Relaxed surfaces of TiCuGe (Pnma)

Miller indices refer to the conventional cell with roughly a = 6.3 Å, b = 3.8 Å, c = 7.2 Å. A slab's termination, or an adsorbate's site, needn't be the most stable one. Unless it was free, the lattice is the bulk crystal's, which may come from another functional.

A (210) slab (16 Cu, 16 Ge and 16 Ti atoms), relaxed in r2SCAN:
48
Lattice="7.2463 0 0 0 9.8468 0 0 0 23.2848" pbc="T T F"
Ge 4.516 0.284 7.312
Ge 6.353 5.208 7.312
Ti 5.806 2.642 7.701
Ti 5.063 7.565 7.701
Cu 4.03 4.7 7.939
Cu 6.839 9.624 7.939
Cu 3.213 2.202 8.104
Cu 0.41 7.125 8.104
Ge 0.901 1.717 8.412
Ge 2.722 6.641 8.412
Ti 1.285 4.342 8.539
Ti 2.338 9.266 8.539
Ge 4.485 3.242 9.854
Ge 6.384 8.165 9.854
Ti 4.955 0.64 9.979
Ti 5.914 5.563 9.979
Cu 6.831 2.735 10.279
Cu 4.038 7.658 10.279
Cu 0.465 0.215 10.508
Cu 3.158 5.139 10.508
Ti 2.28 2.262 10.88
Ti 1.343 7.185 10.88
Ge 0.872 4.59 11.09
Ge 2.752 9.513 11.09
Ge 6.375 1.273 12.195
Ge 4.495 6.196 12.195
Ti 4.966 3.601 12.405
Ti 5.903 8.525 12.405
Cu 4.088 0.724 12.776
Cu 6.781 5.648 12.776
Cu 0.415 3.128 13.005
Cu 3.208 8.052 13.005
Ti 1.332 0.3 13.305
Ti 2.291 5.223 13.305
Ge 2.761 2.621 13.431
Ge 0.862 7.545 13.431
Ti 5.961 1.521 14.746
Ti 4.908 6.444 14.746
Ge 6.346 4.146 14.873
Ge 4.524 9.069 14.873
Cu 4.033 3.661 15.18
Cu 6.837 8.584 15.18
Cu 3.216 1.163 15.346
Cu 0.407 6.086 15.346
Ti 1.44 3.221 15.584
Ti 2.183 8.145 15.584
Ge 0.893 0.655 15.972
Ge 2.73 5.579 15.972

A (210) slab with H added as an adsorbate (16 Cu, 16 Ge, 1 H and 16 Ti atoms), relaxed in r2SCAN with the first 24 atoms held:
49
Lattice="7.2463 0 0 0 9.8468 0 0 0 23.2848" pbc="T T F"
Ge 4.516 0.284 6.062
Ge 6.353 5.208 6.062
Ti 5.806 2.642 6.451
Ti 5.063 7.565 6.451
Cu 4.03 4.7 6.689
Cu 6.839 9.624 6.689
Cu 3.213 2.202 6.854
Cu 0.41 7.125 6.854
Ge 0.901 1.717 7.162
Ge 2.722 6.641 7.162
Ti 1.285 4.342 7.289
Ti 2.338 9.266 7.289
Ge 4.485 3.242 8.604
Ge 6.384 8.165 8.604
Ti 4.955 0.64 8.729
Ti 5.914 5.563 8.729
Cu 6.831 2.735 9.029
Cu 4.038 7.658 9.029
Cu 0.465 0.215 9.258
Cu 3.158 5.139 9.258
Ti 2.28 2.262 9.63
Ti 1.343 7.185 9.63
Ge 0.872 4.59 9.84
Ge 2.752 9.513 9.84
Ge 6.372 1.265 10.939
Ge 4.494 6.187 10.954
Ti 4.963 3.595 11.157
Ti 5.911 8.518 11.163
Cu 4.086 0.733 11.513
Cu 6.778 5.648 11.536
Cu 0.415 3.116 11.738
Cu 3.209 8.04 11.742
Ti 1.322 0.286 12.079
Ti 2.267 5.232 12.083
Ge 2.755 2.623 12.181
Ge 0.875 7.538 12.173
Ti 5.98 1.501 13.489
Ti 4.892 6.444 13.515
Ge 6.34 4.113 13.591
Ge 4.522 9.094 13.58
Cu 4.027 3.656 13.933
Cu 6.827 8.579 13.97
Cu 3.218 1.168 14.097
Cu 0.404 6.045 14.121
Ti 1.428 3.188 14.33
Ti 2.24 8.125 14.308
H 6.45 7.069 14.71
Ge 0.911 0.639 14.753
Ge 2.741 5.564 14.751

A (210) slab with H added as an adsorbate (16 Cu, 16 Ge, 1 H and 16 Ti atoms), relaxed in r2SCAN with the first 24 atoms held:
49
Lattice="7.2463 0 0 0 9.8468 0 0 0 23.2848" pbc="T T F"
Ge 4.516 0.284 6.062
Ge 6.353 5.208 6.062
Ti 5.806 2.642 6.451
Ti 5.063 7.565 6.451
Cu 4.03 4.7 6.689
Cu 6.839 9.624 6.689
Cu 3.213 2.202 6.854
Cu 0.41 7.125 6.854
Ge 0.901 1.717 7.162
Ge 2.722 6.641 7.162
Ti 1.285 4.342 7.289
Ti 2.338 9.266 7.289
Ge 4.485 3.242 8.604
Ge 6.384 8.165 8.604
Ti 4.955 0.64 8.729
Ti 5.914 5.563 8.729
Cu 6.831 2.735 9.029
Cu 4.038 7.658 9.029
Cu 0.465 0.215 9.258
Cu 3.158 5.139 9.258
Ti 2.28 2.262 9.63
Ti 1.343 7.185 9.63
Ge 0.872 4.59 9.84
Ge 2.752 9.513 9.84
Ge 6.371 1.267 10.944
Ge 4.495 6.194 10.935
Ti 4.965 3.597 11.16
Ti 5.917 8.513 11.18
Cu 4.089 0.711 11.533
Cu 6.776 5.646 11.543
Cu 0.41 3.129 11.75
Cu 3.214 8.048 11.753
Ti 1.321 0.282 12.072
Ti 2.293 5.23 12.081
Ge 2.754 2.613 12.175
Ge 0.888 7.528 12.155
Ti 5.966 1.507 13.493
Ti 4.831 6.406 13.474
Ge 6.334 4.139 13.621
Ge 4.517 9.049 13.623
Cu 4.033 3.626 13.928
Cu 6.84 8.604 13.956
Cu 3.225 1.15 14.095
Cu 0.421 6.043 14.132
Ti 1.438 3.22 14.327
Ti 2.17 8.091 14.327
Ge 0.91 0.689 14.71
Ge 2.751 5.529 14.756
H 0.265 7.472 15.023
